Relaxed point defects in InAlAs2 (P-4m2)

Each is one defect in a periodic cell, named by the atoms that it adds and removes. Nearby atoms may have rearranged, and its site needn't be the most stable one. Unless it was free, the lattice is the bulk crystal's, which may come from another functional.

Be in place of one In atom (Al12As24BeIn11, charge -1), relaxed in r2SCAN+rVV10:
48
Lattice="-4.1443 -8.2885 -5.8745 4.1443 -8.2885 5.8745 -8.2885 4.1443 5.8745" pbc="T T T"
Al -2.137 -10.34 -3.013
Al -6.166 -6.244 -3.012
Al -2.141 -6.247 -3.014
As -2.061 -12.406 -1.617
As -6.222 -8.292 -1.61
As -2.089 -8.296 -1.604
As -6.239 -4.174 -1.628
As -2.083 -4.173 -1.626
In -8.371 -4.158 -0.062
In 0.012 -12.493 0.031
In -4.123 -12.44 0.002
In -4.161 -8.31 0.011
In -0.007 -8.288 0.001
In -4.16 -4.141 -0.019
In -0.013 -4.081 0.025
Be -0.001 -0.002 0.005
As -0.013 -14.735 1.403
As -0.01 -1.843 1.403
As -4.169 -10.381 1.632
As 0.029 -10.367 1.616
As -8.295 -6.207 1.581
As -4.139 -6.216 1.59
As 0.035 -6.206 1.612
As -8.297 -2.094 1.573
As -4.145 -2.07 1.584
Al -2.062 -10.365 2.938
Al -6.221 -6.221 2.932
Al -2.053 -6.217 2.935
Al -6.224 -2.07 2.924
Al -2.014 -2.044 2.861
Al -6.248 -10.418 3.009
Al 2.103 -10.304 3.009
Al 2.109 -6.268 3.009
As -2.041 -4.116 4.243
As -6.206 -8.29 4.283
As -2.026 -8.288 4.289
As -6.214 -4.144 4.276
As -6.236 0.001 4.273
As -6.466 -12.431 4.449
As 2.31 -8.285 4.459
In -4.12 -8.288 5.881
In 0.091 -8.272 5.866
In -4.12 -4.13 5.859
In -4.154 0.001 5.867
As -4.141 -6.204 7.464
As -0.029 -6.205 7.498
As -4.139 -2.067 7.47
Al -2.107 -6.156 8.878

Be in place of one In atom (Al12As24BeIn11, charge +1), loosely relaxed in r2SCAN+rVV10:
48
Lattice="-4.1443 -8.2885 -5.8745 4.1443 -8.2885 5.8745 -8.2885 4.1443 5.8745" pbc="T T T"
As -4.147 -6.863 -4.349
Al -6.215 -6.324 -2.959
Al -2.094 -10.223 -2.948
As -2.126 -12.4 -1.65
As -2.162 -4.183 -1.671
As -6.219 -4.207 -1.646
As -6.288 -8.278 -1.487
As -2.055 -8.278 -1.465
In -8.35 -4.173 -0.079
In -4.145 -12.432 0.023
In -4.192 -4.146 0.018
In -8.349 -8.266 0.092
In -4.184 -8.295 0.059
As -0.022 -1.403 1.544
As -4.158 -10.379 1.63
As 0.024 -10.41 1.646
As -8.307 -6.17 1.62
As -4.16 -6.209 1.62
As -8.277 -2.115 1.564
As -4.15 -2.053 1.579
As 0.019 -6.178 1.652
Al -10.357 -2.201 2.896
Al -6.222 -2.075 2.928
Al -2.084 -1.949 2.927
Al -6.235 -10.427 2.966
Al -2.086 -10.385 2.953
Al -6.233 -6.205 2.956
Al -2.092 -6.202 2.956
As -2.013 -4.08 4.22
As -6.156 -8.325 4.272
As -2.02 -8.295 4.271
As -6.195 -4.132 4.293
As -6.194 0.036 4.262
As -6.401 -12.445 4.365
As 2.258 -8.302 4.37
In -8.286 -8.191 5.726
In -8.328 -0.145 5.701
In 0.084 -8.287 5.841
In -4.088 -4.111 5.838
In -4.086 -8.302 5.893
In -8.234 -4.149 5.912
As -4.116 -6.198 7.425
As -0.004 -6.23 7.46
As -4.139 -2.08 7.476
Al -6.146 -6.183 8.825
Al -2.082 -6.158 8.812
Al -6.163 -2.119 8.852
Be -4.137 -4.161 11.425
